Relaxed surfaces of Zr3C (R-3m)

Miller indices refer to the conventional cell with roughly a = 3.3 Å, c = 24.2 Å. A slab's termination, or an adsorbate's site, needn't be the most stable one. Unless it was free, the lattice is the bulk crystal's, which may come from another functional.

A (0001) slab (1 C and 3 Zr atoms), relaxed in r2SCAN with the first atom held:
4
Lattice="3.2864 0 0 -1.6432 2.8461 0 0 0 20.3469" pbc="T T F"
Zr 1.643 0.949 10.118
Zr 0 0 7.533
C 0 1.897 8.715
Zr 0 0 12.689

A (10-14) slab (6 C and 18 Zr atoms), relaxed in r2SCAN:
24
Lattice="3.2864 0 0 0 8.9229 0 0 0 28.4833" pbc="T T F"
Zr 0 8.089 7.67
C 1.643 0.721 7.803
Zr 0 2.243 8.138
Zr 1.643 5.38 8.084
Zr 1.643 0.36 10.135
C 0 2 10.365
Zr 0 6.498 10.419
Zr 1.643 3.579 10.631
Zr 0 1.663 12.644
C 1.643 3.257 12.94
Zr 1.643 7.763 12.999
Zr 0 4.827 13.26
Zr 1.643 2.885 15.223
C 0 4.455 15.543
Zr 0 8.872 15.484
Zr 1.643 6.049 15.84
Zr 0 4.133 17.853
Zr 1.643 1.215 18.064
C 1.643 5.713 18.118
Zr 0 7.352 18.348
Zr 1.643 5.469 20.346
Zr 0 2.332 20.399
C 0 6.992 20.681
Zr 1.643 8.546 20.813

A (1 0 -1 10) slab (7 C and 21 Zr atoms), relaxed in r2SCAN:
28
Lattice="3.2864 0 0 0 12.4588 0 0 0 26.8328" pbc="T T F"
Zr 0 3.322 7.568
C 1.643 1.81 7.842
Zr 0 8.491 8.08
Zr 0 0.3 8.323
Zr 1.643 5.646 9.338
C 0 4.065 9.642
Zr 1.643 10.332 9.865
Zr 1.643 2.443 10.12
Zr 0 7.815 11.167
C 1.643 6.229 11.525
Zr 0 0.077 11.568
Zr 0 4.642 11.912
Zr 1.643 9.966 13.068
Zr 1.643 2.167 13.416
C 0 8.397 13.416
Zr 1.643 6.828 13.765
Zr 0 12.152 14.92
Zr 0 4.257 15.265
C 1.643 10.564 15.308
Zr 0 8.978 15.665
Zr 1.643 1.892 16.713
Zr 1.643 6.461 16.968
C 0 0.269 17.191
Zr 1.643 11.147 17.495
Zr 0 4.034 18.51
Zr 0 8.302 18.752
C 1.643 2.524 18.991
Zr 0 1.013 19.265

A (10-17) slab (14 C and 42 Zr atoms), relaxed in r2SCAN:
56
Lattice="3.2864 0 0 0 20.9111 0 0 0 30.388" pbc="T T F"
Zr 0 0.772 7.979
C 0 16.606 8.527
Zr 1.643 18.199 8.548
C 1.643 6.07 8.597
Zr 0 7.618 8.596
Zr 1.643 15.083 8.722
Zr 0 4.502 8.811
Zr 0 12.214 9.7
Zr 1.643 1.984 10.059
Zr 1.643 9.527 10.737
Zr 0 19.991 10.683
C 0 7.93 10.774
C 1.643 18.398 10.756
Zr 0 16.737 10.887
Zr 1.643 6.281 10.953
Zr 1.643 13.989 11.697
Zr 0 3.827 12.074
Zr 1.643 0.862 12.923
Zr 0 11.367 12.868
C 1.643 9.757 12.987
C 0 20.189 12.985
Zr 0 8.118 13.104
Zr 1.643 18.555 13.067
Zr 0 15.835 14.014
Zr 1.643 5.534 14.198
Zr 0 2.723 15.103
Zr 1.643 13.152 15.11
C 1.643 1.099 15.194
C 0 11.555 15.194
Zr 1.643 9.958 15.278
Zr 0 20.387 15.285
Zr 1.643 17.576 16.19
Zr 0 7.275 16.374
Zr 1.643 4.555 17.321
Zr 0 14.992 17.284
C 0 2.921 17.403
C 1.643 13.353 17.401
Zr 1.643 1.336 17.465
Zr 0 11.743 17.52
Zr 0 19.283 18.315
Zr 1.643 9.12 18.691
Zr 1.643 16.829 19.435
Zr 0 6.372 19.501
C 1.643 4.711 19.632
C 0 15.179 19.614
Zr 0 3.119 19.705
Zr 1.643 13.583 19.651
Zr 1.643 0.215 20.329
Zr 0 10.895 20.688
Zr 0 18.608 21.577
Zr 1.643 8.027 21.666
Zr 1.643 4.91 21.84
Zr 0 15.492 21.792
C 1.643 17.039 21.791
C 0 6.504 21.861
Zr 0 1.427 22.409
